Relaxed crystal structures

CsSn2I4Br (I4/mcm), relaxed in r2SCAN+rVV10:
{"group": "I4/mcm", "cell": {"a": 8.764, "c": 16.08}, "sites": [["Cs", "4a", 0, 0, 0.25], ["Sn", "8h", 0.324, 0.824, 0], ["Br", "4c", 0, 0, 0], ["I", "16l", 0.1564, 0.6564, 0.1322]]}

Tl4SrS3 (I4/mcm), relaxed in r2SCAN+rVV10:
{"group": "I4/mcm", "cell": {"a": 8.266, "c": 12.408}, "sites": [["Sr", "4c", 0, 0, 0], ["Tl", "16l", 0.1488, 0.6488, 0.1562], ["S", "8h", 0.3307, 0.8307, 0], ["S", "4a", 0, 0, 0.25]]}

KTl4S2I (I4/mcm), relaxed in r2SCAN+rVV10:
{"group": "I4/mcm", "cell": {"a": 8.458, "c": 13.571}, "sites": [["K", "4c", 0, 0, 0], ["Tl", "16l", 0.1418, 0.6418, 0.1354], ["S", "8h", 0.3336, 0.8336, 0], ["I", "4a", 0, 0, 0.25]]}

BaSn2SeI4 (I4/mcm), relaxed in r2SCAN+rVV10:
{"group": "I4/mcm", "cell": {"a": 8.439, "c": 15.707}, "sites": [["Ba", "4a", 0, 0, 0.25], ["Sn", "8h", 0.315, 0.815, 0], ["Se", "4c", 0, 0, 0], ["I", "16l", 0.1578, 0.6578, 0.1467]]}

TlGe2I5 (I4/mcm), relaxed in r2SCAN+rVV10:
{"group": "I4/mcm", "cell": {"a": 8.707, "c": 15.056}, "sites": [["Tl", "4a", 0, 0, 0.25], ["Ge", "8h", 0.2976, 0.7976, 0], ["I", "4c", 0, 0, 0], ["I", "16l", 0.157, 0.657, 0.1391]]}

TlGe2I5 (I4/mcm), relaxed in r2SCAN:
{"group": "I4/mcm", "cell": {"a": 8.888, "c": 15.326}, "sites": [["Tl", "4a", 0, 0, 0.25], ["Ge", "8h", 0.2915, 0.7915, 0], ["I", "4c", 0, 0, 0], ["I", "16l", 0.1573, 0.6573, 0.1378]]}

PbSn2SeI4 (I4/mcm), relaxed in r2SCAN+rVV10:
{"group": "I4/mcm", "cell": {"a": 8.104, "c": 16.065}, "sites": [["Pb", "4a", 0, 0, 0.25], ["Sn", "8h", 0.3244, 0.8244, 0], ["Se", "4c", 0, 0, 0], ["I", "16l", 0.1665, 0.6665, 0.1493]]}
